Relaxed point defects in GaTaO4 (I41md)

Each is one defect in a periodic cell, named by the atoms that it adds and removes. Nearby atoms may have rearranged, and its site needn't be the most stable one. Unless it was free, the lattice is the bulk crystal's, which may come from another functional.

One O vacancy (Ga16O63Ta16), relaxed in r2SCAN:
95
Lattice="6.5596 -6.5596 6.0508 6.5596 6.5596 6.0508 -6.5596 6.5596 6.0508" pbc="T T T"
O 1.283 0.081 1.54
O 0 1.98 3.054
Ga 3.287 3.25 3.075
O 1.313 -0.019 4.527
O 4.594 -3.328 4.595
Ga 3.283 -0.021 4.572
O -1.998 3.249 4.57
Ta 0 3.228 4.618
O 1.998 3.249 4.57
O 4.563 3.279 4.574
O 0 1.928 6.04
O 0 4.558 6.031
Ga 6.56 -5.767 6.131
O 6.56 -2.067 6.079
O 3.278 -1.312 6.075
Ga 6.56 0.015 6.078
O 3.294 1.257 6.076
Ta 3.288 3.254 6.15
O 6.56 4.539 6.127
O -3.28 5.256 6.087
O 3.28 5.256 6.087
Ga 0 6.508 6.081
Ga 0 3.217 7.548
O 4.593 -3.326 7.555
Ga 6.56 -3.264 7.623
O 1.281 -0.018 7.592
O 5.279 -0.04 7.582
O 7.84 -0.04 7.582
O -1.961 3.249 7.557
O 1.961 3.249 7.557
O 4.586 3.246 7.57
Ga 6.56 3.238 7.599
O -1.283 6.533 7.595
O 1.283 6.533 7.595
O 5.276 6.641 7.591
Ta 3.256 -0.024 7.662
Ta -3.3 6.534 7.659
Ta 3.3 6.534 7.659
O 0 4.557 9.046
O 6.56 -2.019 9.11
O 3.284 -1.342 9.07
O 3.297 1.294 9.064
O 9.822 1.294 9.064
O 0 1.995 9.107
O 6.56 1.974 9.107
Ga 3.282 3.246 9.11
Ga 9.837 3.246 9.11
O 6.56 4.536 9.104
O -3.288 5.211 9.064
O 3.288 5.211 9.064
Ta 0 6.683 9.144
O -3.243 7.849 9.082
O 3.243 7.849 9.082
O 0 8.57 9.091
Ga 3.273 9.81 9.126
Ta 0 0.003 9.238
Ta 6.56 -0.027 9.157
Ta 6.56 6.498 9.153
Ta 0 3.439 10.546
O 1.339 0.048 10.577
Ga 3.29 -0.022 10.628
O 5.248 -0.026 10.578
O 7.871 -0.026 10.578
Ga 9.829 -0.022 10.628
O 1.966 3.231 10.646
O 4.559 3.257 10.617
O 8.561 3.257 10.617
O -1.299 6.491 10.579
O 1.299 6.491 10.579
Ga 3.276 6.539 10.622
O 5.247 6.54 10.578
O 1.997 9.839 10.625
Ta 6.56 3.229 10.697
Ta 0 9.947 10.768
O 3.304 1.266 12.134
O 9.815 1.266 12.134
O 6.56 1.934 12.098
O 6.56 4.564 12.098
O 3.281 5.248 12.126
Ga 6.56 6.526 12.14
O 3.265 7.816 12.126
O 0 8.496 12.081
Ta 3.296 3.26 12.209
Ta 9.823 3.26 12.209
Ta 3.272 9.814 12.201
O 1.966 3.234 13.606
O 4.6 3.27 13.62
O 8.519 3.27 13.62
O 5.279 6.541 13.643
O 1.973 9.806 13.621
Ga 6.56 3.308 13.665
Ta 3.304 6.536 13.713
O 3.276 5.218 15.121
O 6.56 4.564 15.174
O 5.221 6.608 16.627
